Relaxed surfaces of BiCuP2Se6 (R-3)

Miller indices refer to the conventional cell with roughly a = 6.6 Å, c = 79.4 Å. A slab's termination, or an adsorbate's site, needn't be the most stable one. Unless it was free, the lattice is the bulk crystal's, which may come from another functional.

A (0001) slab (4 Bi, 4 Cu, 8 P and 24 Se atoms), relaxed in r2SCAN+rVV10:
40
Lattice="6.5665 0 0 -3.2832 5.6867 0 0 0 38.251" pbc="T T F"
Se 4.079 0.048 7.218
Se 1.286 2.13 7.218
Se 4.485 3.508 7.218
P 0 3.791 7.796
Bi 0 0 8.705
P 0 3.791 10.062
Cu 3.283 1.896 10.298
Se -0.987 1.94 10.791
Se 2.097 3.862 10.791
Se -1.11 5.571 10.791
Se 4.481 0.313 13.994
Se 1.314 1.649 13.994
Se 4.055 3.724 13.994
P 0 0 14.558
Bi 0 3.791 15.452
P 0 0 16.825
Cu 3.283 1.896 17.078
Se -0.975 1.861 17.55
Se 2.158 3.912 17.55
Se -1.184 5.6 17.55
Se 4.258 0.034 20.701
Se 1.184 1.982 20.701
Se 4.408 3.67 20.701
Cu 0 0 21.173
P 3.283 1.896 21.426
Bi 0 3.791 22.799
P 3.283 1.896 23.692
Se 1.969 0.246 24.257
Se 5.368 1.582 24.257
Se 2.512 3.858 24.257
Se 1.11 2.011 27.46
Se -2.097 3.72 27.46
Se 0.987 5.642 27.46
Cu 0 0 27.953
P 0 3.791 28.189
Bi 3.283 1.896 29.546
P 0 3.791 30.455
Se -0.796 1.847 31.033
Se 2.082 4.074 31.033
Se -1.286 5.453 31.033

A (0001) slab (4 Bi, 4 Cu, 8 P and 24 Se atoms), relaxed in r2SCAN+rVV10:
40
Lattice="6.5665 0 0 -3.2832 5.6867 0 0 0 38.2935" pbc="T T F"
Se 4.467 0.076 7.214
Se 1.116 1.78 7.214
Se 4.267 3.83 7.214
Cu 0 3.791 7.743
P 0 0 7.932
Bi 3.283 1.896 9.296
P 0 0 10.201
Se -0.782 1.955 10.774
Se 1.981 4.032 10.774
Se -1.199 5.387 10.774
Se 4.396 0.114 13.971
Se 1.184 1.823 13.971
Se 4.27 3.75 13.971
Cu 0 3.791 14.478
P 3.283 1.896 14.691
Bi 0 0 16.062
P 3.283 1.896 16.959
Se -1.201 2.184 17.541
Se 1.993 3.555 17.541
Se -0.792 5.635 17.541
Se 0.792 1.947 20.752
Se -1.993 4.027 20.752
Se 1.201 5.399 20.752
P 0 0 21.335
Bi 3.283 1.896 22.231
P 0 0 23.602
Cu 0 3.791 23.816
Se 2.099 0.073 24.323
Se 5.454 1.781 24.323
Se 2.297 3.833 24.323
Se 1.199 2.196 27.52
Se -1.981 3.551 27.52
Se 0.782 5.627 27.52
P 3.283 1.896 28.093
Bi 0 0 28.997
P 3.283 1.896 30.362
Cu 0 3.791 30.551
Se 2.168 0.115 31.079
Se 5.383 1.82 31.079
Se 2.299 3.752 31.079
